Relaxed structures from a DFT study of the etch step (*O)4Si + HF(g) → (*O)3SiF + *OH (HF breaking the Si-O back bond) on bare α-quartz SiO2(0001), closed by siloxane bridges

They can include metastable forms and reference structures, such as a clean host or a free molecule. Learned potentials proposed many of the starting structures, and made any amorphous part.

A slab (H14O77Si35), relaxed in r2SCAN+rVV10 with the first 56 atoms held:
126
Lattice="12.8783 0 0 -6.4392 11.153 0 0 0 22.5" pbc="T T F"
O 4.898 0.035 6
H 0.004 0.703 6.009
O 0.299 1.628 6
H 8.283 2.296 6.009
O 8.578 3.221 6
H 3.683 3.89 6.009
O 3.978 4.815 6
H -0.916 5.483 6.009
O -0.621 6.408 6
H 7.363 7.076 6.009
O 7.658 8.001 6
H 2.764 8.669 6.009
O 3.058 9.595 6
H -1.836 10.263 6.009
H 6.634 0.006 6.192
H 2.035 1.599 6.192
H 10.314 3.192 6.192
H 5.714 4.786 6.192
H 1.115 6.379 6.192
H -3.484 7.972 6.192
H 4.794 9.565 6.192
O 7.541 0.274 6.441
O 2.942 1.867 6.441
O -1.658 3.46 6.441
O 6.621 5.053 6.441
O 2.022 6.647 6.441
O -2.578 8.24 6.441
O 5.701 9.833 6.441
Si 4.106 0.968 7.098
Si -0.493 2.562 7.098
Si 7.786 4.155 7.098
Si 3.187 5.748 7.098
Si -1.413 7.341 7.098
Si 6.866 8.935 7.098
Si 2.267 10.528 7.098
O 9.677 0.513 7.697
O 5.077 2.107 7.697
O 0.478 3.7 7.697
O 8.757 5.293 7.697
O 4.157 6.887 7.697
O -0.442 8.48 7.697
O -5.042 10.073 7.697
O -0.869 1.538 8.291
O 7.41 3.131 8.291
O 2.81 4.724 8.291
O -1.789 6.317 8.291
O 6.49 7.911 8.291
O 1.891 9.504 8.291
O -2.709 11.097 8.291
Si 10.744 0.739 8.89
Si 6.144 2.333 8.89
Si 1.545 3.926 8.89
Si -3.054 5.519 8.89
Si 5.225 7.113 8.89
Si 0.625 8.706 8.89
Si -3.974 10.299 8.89
O 6.544 0.88 9.456
O 1.945 2.473 9.456
O 10.224 4.067 9.456
O 5.624 5.66 9.456
O 1.025 7.253 9.456
O -3.574 8.846 9.456
O 4.704 10.44 9.456
O 10.153 1.574 10.133
O 5.554 3.167 10.134
O 0.955 4.761 10.134
O -3.645 6.354 10.133
O 4.634 7.947 10.134
O 0.035 9.54 10.133
O -4.564 11.134 10.134
Si 1.862 1.481 10.718
Si 10.141 3.075 10.718
Si 5.541 4.668 10.718
Si 0.942 6.261 10.718
Si -3.658 7.854 10.718
Si 4.621 9.448 10.718
Si 0.022 11.041 10.718
O 7.704 0.243 11.688
O 0.549 1.586 11.667
O 3.105 1.837 11.688
O 8.828 3.18 11.667
O -1.494 3.43 11.688
O 4.229 4.773 11.667
O 6.785 5.023 11.688
O -0.37 6.367 11.667
O 2.185 6.616 11.688
O 7.908 7.96 11.667
O -2.414 8.21 11.688
O 3.309 9.553 11.667
O 5.865 9.803 11.688
O -1.291 11.147 11.667
Si 7.831 0.319 13.303
Si 0.507 1.434 13.292
Si 3.231 1.912 13.303
Si 8.786 3.027 13.292
Si -1.368 3.505 13.303
Si 4.186 4.62 13.292
Si 6.911 5.099 13.303
Si -0.413 6.214 13.292
Si 2.312 6.692 13.303
Si 7.866 7.807 13.292
Si -2.288 8.285 13.303
Si 3.266 9.4 13.292
Si 5.991 9.878 13.303
Si -1.333 10.993 13.292
O 8.862 1.476 13.707
O 4.263 3.069 13.707
O -0.337 4.662 13.707
O 7.942 6.255 13.706
O 3.343 7.849 13.707
O -1.256 9.442 13.706
O -5.856 11.035 13.707
O 3.759 0.496 13.853
O 6.377 0.599 13.933
O -0.84 2.089 13.854
O 1.777 2.192 13.933
O 7.439 3.682 13.854
O 10.056 3.785 13.933
O 2.84 5.276 13.854
O 5.457 5.378 13.933
O -1.76 6.869 13.854
O 0.858 6.972 13.933
O 6.519 8.462 13.854
O -3.742 8.565 13.933
O 1.92 10.056 13.854
O 4.537 10.158 13.933

A slab (FH15O77Si35), relaxed in r2SCAN+rVV10 with the first 56 atoms held:
128
Lattice="12.8783 0 0 -6.4392 11.153 0 0 0 22.5" pbc="T T F"
O 4.898 0.035 6
H 0.004 0.703 6.009
O 0.299 1.628 6
H 8.283 2.296 6.009
O 8.578 3.221 6
H 3.683 3.89 6.009
O 3.978 4.815 6
H -0.916 5.483 6.009
O -0.621 6.408 6
H 7.363 7.076 6.009
O 7.658 8.001 6
H 2.764 8.669 6.009
O 3.058 9.595 6
H -1.836 10.263 6.009
H 6.634 0.006 6.192
H 2.035 1.599 6.192
H 10.314 3.192 6.192
H 5.714 4.786 6.192
H 1.115 6.379 6.192
H -3.484 7.972 6.192
H 4.794 9.565 6.192
O 7.541 0.274 6.441
O 2.942 1.867 6.441
O -1.658 3.46 6.441
O 6.621 5.053 6.441
O 2.022 6.647 6.441
O -2.578 8.24 6.441
O 5.701 9.833 6.441
Si 4.106 0.968 7.098
Si -0.493 2.562 7.098
Si 7.786 4.155 7.098
Si 3.187 5.748 7.098
Si -1.413 7.341 7.098
Si 6.866 8.935 7.098
Si 2.267 10.528 7.098
O 9.677 0.513 7.697
O 5.077 2.107 7.697
O 0.478 3.7 7.697
O 8.757 5.293 7.697
O 4.157 6.887 7.697
O -0.442 8.48 7.697
O -5.042 10.073 7.697
O -0.869 1.538 8.291
O 7.41 3.131 8.291
O 2.81 4.724 8.291
O -1.789 6.317 8.291
O 6.49 7.911 8.291
O 1.891 9.504 8.291
O -2.709 11.097 8.291
Si 10.744 0.739 8.89
Si 6.144 2.333 8.89
Si 1.545 3.926 8.89
Si -3.054 5.519 8.89
Si 5.225 7.113 8.89
Si 0.625 8.706 8.89
Si -3.974 10.299 8.89
O 6.546 0.881 9.458
O 1.943 2.473 9.457
O 10.225 4.066 9.454
O 5.624 5.66 9.457
O 1.025 7.253 9.455
O -3.573 8.846 9.454
O 4.703 10.441 9.457
O 10.154 1.574 10.135
O 5.549 3.167 10.131
O 0.956 4.761 10.134
O -3.642 6.354 10.135
O 4.634 7.948 10.133
O 0.037 9.541 10.134
O -4.566 11.134 10.133
Si 1.861 1.481 10.719
Si 10.141 3.075 10.714
Si 5.536 4.666 10.717
Si 0.944 6.262 10.717
Si -3.656 7.856 10.718
Si 4.622 9.448 10.719
Si 0.024 11.041 10.72
O 7.708 0.245 11.689
O 0.547 1.587 11.668
O 3.104 1.834 11.69
O 8.831 3.184 11.667
O -1.498 3.434 11.689
O 4.224 4.774 11.666
O 6.781 5.011 11.688
O -0.369 6.363 11.666
O 2.186 6.62 11.688
O 7.909 7.964 11.664
O -2.412 8.213 11.688
O 3.309 9.553 11.668
O 5.865 9.804 11.688
O -1.287 11.147 11.67
Si 7.833 0.317 13.305
Si 0.507 1.43 13.293
Si 3.232 1.911 13.305
Si 8.778 3.023 13.287
Si -1.358 3.505 13.299
Si 4.183 4.621 13.292
Si 6.907 5.101 13.303
Si -0.412 6.219 13.291
Si 2.312 6.694 13.304
Si 7.868 7.807 13.291
Si -2.29 8.287 13.305
Si 3.269 9.399 13.294
Si 5.992 9.875 13.304
Si -1.331 10.993 13.296
O 8.868 1.477 13.703
O 4.262 3.07 13.705
O -0.341 4.666 13.712
O 7.95 6.251 13.688
O 3.345 7.848 13.707
O -1.254 9.44 13.708
O -5.856 11.033 13.707
O -1.766 6.864 13.845
O 6.517 8.456 13.849
O 3.762 0.496 13.855
O 6.38 0.6 13.934
O -0.843 2.088 13.851
O 1.776 2.191 13.933
O 7.444 3.687 13.859
O 10.056 3.794 13.934
O 2.835 5.275 13.852
O 5.454 5.381 13.93
O 0.857 6.977 13.931
O -3.743 8.569 13.93
O 1.923 10.056 13.855
O 4.539 10.159 13.933
H 9.768 4.968 15.355
F 9.589 5.414 16.152

A slab (FH15O77Si35), relaxed in r2SCAN+rVV10 with the first 56 atoms held:
128
Lattice="12.8783 0 0 -6.4392 11.153 0 0 0 22.5" pbc="T T F"
O 4.898 0.035 6
H 0.004 0.703 6.009
O 0.299 1.628 6
H 8.283 2.296 6.009
O 8.578 3.221 6
H 3.683 3.89 6.009
O 3.978 4.815 6
H -0.916 5.483 6.009
O -0.621 6.408 6
H 7.363 7.076 6.009
O 7.658 8.001 6
H 2.764 8.669 6.009
O 3.058 9.595 6
H -1.836 10.263 6.009
H 6.634 0.006 6.192
H 2.035 1.599 6.192
H 10.314 3.192 6.192
H 5.714 4.786 6.192
H 1.115 6.379 6.192
H -3.484 7.972 6.192
H 4.794 9.565 6.192
O 7.541 0.274 6.441
O 2.942 1.867 6.441
O -1.658 3.46 6.441
O 6.621 5.053 6.441
O 2.022 6.647 6.441
O -2.578 8.24 6.441
O 5.701 9.833 6.441
Si 4.106 0.968 7.098
Si -0.493 2.562 7.098
Si 7.786 4.155 7.098
Si 3.187 5.748 7.098
Si -1.413 7.341 7.098
Si 6.866 8.935 7.098
Si 2.267 10.528 7.098
O 9.677 0.513 7.697
O 5.077 2.107 7.697
O 0.478 3.7 7.697
O 8.757 5.293 7.697
O 4.157 6.887 7.697
O -0.442 8.48 7.697
O -5.042 10.073 7.697
O -0.869 1.538 8.291
O 7.41 3.131 8.291
O 2.81 4.724 8.291
O -1.789 6.317 8.291
O 6.49 7.911 8.291
O 1.891 9.504 8.291
O -2.709 11.097 8.291
Si 10.744 0.739 8.89
Si 6.144 2.333 8.89
Si 1.545 3.926 8.89
Si -3.054 5.519 8.89
Si 5.225 7.113 8.89
Si 0.625 8.706 8.89
Si -3.974 10.299 8.89
O 6.546 0.881 9.457
O 1.943 2.474 9.458
O 10.225 4.066 9.453
O 5.623 5.66 9.457
O 1.025 7.253 9.455
O -3.573 8.846 9.455
O 4.704 10.441 9.457
O 10.154 1.574 10.135
O 5.55 3.166 10.131
O 0.955 4.761 10.133
O -3.642 6.353 10.135
O 4.634 7.948 10.133
O 0.036 9.541 10.134
O -4.566 11.134 10.133
Si 1.861 1.481 10.719
Si 10.141 3.075 10.714
Si 5.536 4.666 10.718
Si 0.944 6.261 10.718
Si -3.656 7.856 10.718
Si 4.622 9.448 10.719
Si 0.023 11.041 10.719
O 7.707 0.245 11.688
O 0.547 1.587 11.668
O 3.103 1.834 11.69
O 8.831 3.184 11.666
O -1.498 3.434 11.689
O 4.224 4.773 11.667
O 6.781 5.013 11.688
O -0.369 6.363 11.667
O 2.186 6.618 11.688
O 7.909 7.964 11.665
O -2.413 8.211 11.689
O 3.309 9.553 11.668
O 5.865 9.805 11.688
O -1.288 11.147 11.67
Si 7.833 0.317 13.304
Si 0.507 1.43 13.294
Si 3.231 1.911 13.306
Si 8.777 3.023 13.285
Si -1.358 3.506 13.299
Si 4.184 4.62 13.293
Si 6.907 5.101 13.303
Si -0.412 6.219 13.292
Si 2.312 6.693 13.304
Si 7.868 7.807 13.291
Si -2.29 8.287 13.306
Si 3.269 9.399 13.294
Si 5.992 9.875 13.304
Si -1.331 10.993 13.295
O 8.868 1.476 13.702
O 4.262 3.069 13.706
O -0.341 4.667 13.713
O 7.95 6.252 13.689
O 3.346 7.847 13.706
O -1.254 9.44 13.707
O -5.856 11.033 13.708
O -1.765 6.864 13.847
O 6.517 8.456 13.85
O 3.761 0.496 13.855
O 6.38 0.6 13.933
O -0.843 2.089 13.851
O 1.776 2.191 13.933
O 7.443 3.687 13.858
O 10.055 3.794 13.933
O 2.836 5.275 13.852
O 5.455 5.381 13.931
O 0.858 6.977 13.931
O -3.744 8.57 13.93
O 1.922 10.055 13.855
O 4.538 10.159 13.933
H 9.744 4.929 15.363
F 9.539 5.348 16.168

A slab (FH15O77Si35), relaxed in r2SCAN+rVV10 with the first 56 atoms held:
128
Lattice="12.8783 0 0 -6.4392 11.153 0 0 0 22.5" pbc="T T F"
O 4.898 0.035 6
H 0.004 0.703 6.009
O 0.299 1.628 6
H 8.283 2.296 6.009
O 8.578 3.221 6
H 3.683 3.89 6.009
O 3.978 4.815 6
H -0.916 5.483 6.009
O -0.621 6.408 6
H 7.363 7.076 6.009
O 7.658 8.001 6
H 2.764 8.669 6.009
O 3.058 9.595 6
H -1.836 10.263 6.009
H 6.634 0.006 6.192
H 2.035 1.599 6.192
H 10.314 3.192 6.192
H 5.714 4.786 6.192
H 1.115 6.379 6.192
H -3.484 7.972 6.192
H 4.794 9.565 6.192
O 7.541 0.274 6.441
O 2.942 1.867 6.441
O -1.658 3.46 6.441
O 6.621 5.053 6.441
O 2.022 6.647 6.441
O -2.578 8.24 6.441
O 5.701 9.833 6.441
Si 4.106 0.968 7.098
Si -0.493 2.562 7.098
Si 7.786 4.155 7.098
Si 3.187 5.748 7.098
Si -1.413 7.341 7.098
Si 6.866 8.935 7.098
Si 2.267 10.528 7.098
O 9.677 0.513 7.697
O 5.077 2.107 7.697
O 0.478 3.7 7.697
O 8.757 5.293 7.697
O 4.157 6.887 7.697
O -0.442 8.48 7.697
O -5.042 10.073 7.697
O -0.869 1.538 8.291
O 7.41 3.131 8.291
O 2.81 4.724 8.291
O -1.789 6.317 8.291
O 6.49 7.911 8.291
O 1.891 9.504 8.291
O -2.709 11.097 8.291
Si 10.744 0.739 8.89
Si 6.144 2.333 8.89
Si 1.545 3.926 8.89
Si -3.054 5.519 8.89
Si 5.225 7.113 8.89
Si 0.625 8.706 8.89
Si -3.974 10.299 8.89
O 6.537 0.878 9.453
O 10.257 4.083 9.478
O 5.612 5.659 9.461
O 1.024 7.265 9.473
O -3.568 8.852 9.462
O 4.705 10.442 9.462
O 1.896 2.52 9.576
O 10.182 1.589 10.137
O 5.539 3.168 10.126
O 0.907 4.818 10.094
O -3.654 6.358 10.124
O 4.627 7.95 10.126
O 0.029 9.54 10.129
O -4.596 11.136 10.105
Si 10.178 3.084 10.741
Si 5.532 4.665 10.725
Si -3.663 7.854 10.72
Si 4.619 9.447 10.723
Si 0.018 11.041 10.718
Si 1.833 1.439 10.783
Si 0.923 6.318 10.756
H 1.154 4.074 11.372
O 7.709 0.246 11.674
O 0.521 1.46 11.732
O 3.091 1.721 11.745
O 8.854 3.182 11.671
O -1.464 3.434 11.734
O 4.226 4.775 11.682
O 6.79 5.006 11.678
O -0.374 6.335 11.722
O 2.178 6.623 11.716
O 7.899 7.953 11.661
O -2.418 8.198 11.691
O 3.298 9.551 11.66
O 5.855 9.784 11.706
O -1.285 11.137 11.678
F 1.474 3.881 12.256
Si 7.835 0.31 13.29
Si 8.79 3.003 13.292
Si 4.179 4.611 13.311
Si 6.92 5.073 13.295
Si 2.312 6.685 13.342
Si 7.855 7.785 13.286
Si -2.302 8.296 13.308
Si 3.249 9.394 13.285
Si 5.967 9.837 13.326
Si -1.317 10.989 13.305
Si 0.498 1.374 13.367
Si 3.214 1.868 13.358
Si -1.367 3.496 13.364
Si -0.433 6.211 13.361
O 8.883 1.449 13.69
O 4.223 3.058 13.715
O 7.958 6.23 13.688
O 3.339 7.853 13.712
O -1.248 9.433 13.704
O 7.433 3.648 13.838
O 6.489 8.405 13.846
O 1.895 10.037 13.837
O -5.891 10.974 13.786
O 3.795 0.474 13.913
O 6.393 0.603 13.93
O -0.834 2.08 13.904
O -0.425 4.689 13.851
O 2.89 5.318 13.936
O 5.474 5.346 13.934
O -1.779 6.893 13.885
O -3.766 8.573 13.92
O 4.514 10.144 13.94
O 1.78 2.064 14.048
O 10.04 3.755 13.962
O 0.856 6.964 13.967

A slab (FH15O77Si35), relaxed in r2SCAN+rVV10 with the first 56 atoms held:
128
Lattice="12.8783 0 0 -6.4392 11.153 0 0 0 22.5" pbc="T T F"
O 4.898 0.035 6
H 0.004 0.703 6.009
O 0.299 1.628 6
H 8.283 2.296 6.009
O 8.578 3.221 6
H 3.683 3.89 6.009
O 3.978 4.815 6
H -0.916 5.483 6.009
O -0.621 6.408 6
H 7.363 7.076 6.009
O 7.658 8.001 6
H 2.764 8.669 6.009
O 3.058 9.595 6
H -1.836 10.263 6.009
H 6.634 0.006 6.192
H 2.035 1.599 6.192
H 10.314 3.192 6.192
H 5.714 4.786 6.192
H 1.115 6.379 6.192
H -3.484 7.972 6.192
H 4.794 9.565 6.192
O 7.541 0.274 6.441
O 2.942 1.867 6.441
O -1.658 3.46 6.441
O 6.621 5.053 6.441
O 2.022 6.647 6.441
O -2.578 8.24 6.441
O 5.701 9.833 6.441
Si 4.106 0.968 7.098
Si -0.493 2.562 7.098
Si 7.786 4.155 7.098
Si 3.187 5.748 7.098
Si -1.413 7.341 7.098
Si 6.866 8.935 7.098
Si 2.267 10.528 7.098
O 9.677 0.513 7.697
O 5.077 2.107 7.697
O 0.478 3.7 7.697
O 8.757 5.293 7.697
O 4.157 6.887 7.697
O -0.442 8.48 7.697
O -5.042 10.073 7.697
O -0.869 1.538 8.291
O 7.41 3.131 8.291
O 2.81 4.724 8.291
O -1.789 6.317 8.291
O 6.49 7.911 8.291
O 1.891 9.504 8.291
O -2.709 11.097 8.291
Si 10.744 0.739 8.89
Si 6.144 2.333 8.89
Si 1.545 3.926 8.89
Si -3.054 5.519 8.89
Si 5.225 7.113 8.89
Si 0.625 8.706 8.89
Si -3.974 10.299 8.89
O 1.95 2.46 9.426
O 6.577 0.892 9.452
O 10.001 4.056 9.498
O 5.65 5.672 9.47
O 1.001 7.27 9.523
O -3.524 8.87 9.471
O 4.775 10.458 9.453
O 10.008 1.511 10.085
O 5.545 3.165 10.127
O -3.653 6.389 10.108
O 4.674 7.972 10.143
O 0.052 9.57 10.134
O 1.068 4.787 10.168
O -4.509 11.131 10.157
Si 1.957 1.485 10.693
Si 10.258 2.996 10.673
Si 5.608 4.661 10.716
Si -3.62 7.864 10.722
Si 4.668 9.477 10.723
Si 0.049 11.069 10.723
Si 1.044 6.274 10.793
O -1.061 3.224 10.948
H -0.486 2.459 11.106
O 5.15 0.064 11.638
O 0.635 1.542 11.643
O 3.341 9.613 11.649
O 7.704 0.292 11.728
O 3.151 1.928 11.677
O 4.324 4.798 11.693
O 6.905 4.929 11.651
O 2.333 6.663 11.696
O 7.942 8.042 11.659
O -2.358 8.119 11.707
O 5.89 9.87 11.72
O -0.165 6.334 11.871
O 9.283 3.069 11.97
F -2.001 4.825 12.577
Si 7.812 0.304 13.35
Si 0.492 1.594 13.27
Si 3.244 1.988 13.298
Si 4.299 4.648 13.313
Si 7.047 5.082 13.263
Si 2.472 6.754 13.311
Si 7.905 7.878 13.282
Si -2.224 8.315 13.312
Si 3.296 9.449 13.272
Si 5.996 9.985 13.337
Si -1.35 11.066 13.26
Si -0.245 6.319 13.505
O -0.849 2.405 13.563
Si 8.954 2.941 13.556
O 8.004 6.311 13.647
O 4.312 3.094 13.734
O 3.522 7.906 13.67
O -1.236 9.522 13.652
O 0.471 0.077 13.788
O 3.724 0.545 13.819
Si -1.427 3.898 13.758
O 1.895 10.003 13.819
O 6.355 0.639 13.945
O 8.857 1.381 13.902
O 1.782 2.324 13.895
O 7.573 3.691 13.865
O 2.974 5.337 13.883
O 5.601 5.368 13.917
O -3.684 8.602 13.925
O 6.599 8.593 13.882
O 4.527 10.251 13.937
O -1.585 7.029 14.016
O 1.068 7.094 14.019
O -0.232 4.852 14.239
O 10.074 3.61 14.534

A slab (FH15O77Si35), relaxed in r2SCAN+rVV10 with the first 56 atoms held:
128
Lattice="12.8783 0 0 -6.4392 11.153 0 0 0 22.5" pbc="T T F"
O 4.898 0.035 6
H 0.004 0.703 6.009
O 0.299 1.628 6
H 8.283 2.296 6.009
O 8.578 3.222 6
H 3.683 3.89 6.009
O 3.978 4.815 6
H -0.916 5.483 6.009
O -0.621 6.408 6
H 7.363 7.076 6.009
O 7.658 8.001 6
H 2.764 8.669 6.009
O 3.058 9.595 6
H -1.836 10.263 6.009
H 6.634 0.006 6.192
H 2.035 1.599 6.192
H 10.314 3.192 6.192
H 5.714 4.786 6.192
H 1.115 6.379 6.192
H -3.484 7.972 6.192
H 4.794 9.565 6.192
O 7.541 0.274 6.441
O 2.942 1.867 6.441
O -1.658 3.46 6.441
O 6.621 5.054 6.441
O 2.022 6.647 6.441
O -2.578 8.24 6.441
O 5.701 9.833 6.441
Si 4.106 0.968 7.098
Si -0.493 2.562 7.098
Si 7.786 4.155 7.098
Si 3.186 5.748 7.098
Si -1.413 7.342 7.098
Si 6.866 8.935 7.098
Si 2.267 10.528 7.098
O 9.677 0.514 7.697
O 5.077 2.107 7.697
O 0.478 3.7 7.697
O 8.757 5.293 7.697
O 4.157 6.887 7.697
O -0.442 8.48 7.697
O -5.042 10.073 7.697
O -0.869 1.538 8.291
O 7.41 3.131 8.291
O 2.81 4.724 8.291
O -1.789 6.317 8.291
O 6.49 7.911 8.291
O 1.891 9.504 8.291
O -2.709 11.097 8.291
Si 10.744 0.739 8.89
Si 6.144 2.333 8.89
Si 1.545 3.926 8.89
Si -3.054 5.519 8.89
Si 5.224 7.113 8.89
Si 0.625 8.706 8.89
Si -3.974 10.299 8.89
O 6.576 0.889 9.447
O 1.932 2.477 9.457
O 10.069 4.062 9.495
O 5.642 5.669 9.467
O 1.003 7.27 9.524
O -3.529 8.864 9.468
O 4.766 10.456 9.457
O 10.013 1.523 10.083
O 5.548 3.164 10.128
O 0.974 4.793 10.147
O -3.656 6.379 10.111
O 4.673 7.971 10.143
O 0.053 9.566 10.135
O -4.512 11.134 10.143
Si 1.914 1.479 10.719
Si 10.278 2.995 10.681
Si 5.603 4.66 10.716
Si -3.629 7.861 10.721
Si 4.667 9.477 10.729
Si 0.045 11.069 10.72
H -0.576 3.936 10.764
Si 1.033 6.288 10.797
O -1.033 3.122 11.008
O 5.145 0.06 11.631
O 6.9 4.934 11.649
O 3.331 9.605 11.645
O 7.7 0.295 11.723
O 0.633 1.47 11.679
O 3.14 1.935 11.67
O 4.318 4.793 11.693
O 2.328 6.639 11.691
O 7.934 8.033 11.658
O -2.363 8.109 11.704
O 5.88 9.86 11.735
O -0.173 6.304 11.879
O 9.299 3.074 11.972
F -1.958 4.788 12.601
Si 7.805 0.302 13.345
Si 0.475 1.574 13.272
Si 3.221 1.981 13.291
Si 4.291 4.631 13.314
Si 7.039 5.078 13.262
Si 2.467 6.741 13.311
Si 7.893 7.873 13.283
Si -2.234 8.315 13.309
Si 3.284 9.442 13.269
Si -1.36 11.065 13.255
Si 5.985 9.981 13.355
Si -0.258 6.305 13.524
O -0.854 2.386 13.637
Si 8.953 2.939 13.557
O 7.997 6.305 13.648
O -1.242 9.52 13.645
O 4.299 3.081 13.733
O 3.511 7.897 13.662
O 0.446 0.065 13.837
O 3.712 0.537 13.81
Si -1.421 3.873 13.818
O 1.881 9.997 13.811
O 6.347 0.637 13.938
O 8.854 1.377 13.895
O 1.767 2.315 13.902
O 7.566 3.682 13.851
O 2.965 5.325 13.882
O 5.592 5.356 13.917
O -3.694 8.599 13.92
O 6.587 8.58 13.885
O 4.508 10.236 13.946
O -1.597 7.026 14.013
O 1.06 7.088 14.009
O -0.239 4.855 14.287
O 10.052 3.616 14.553
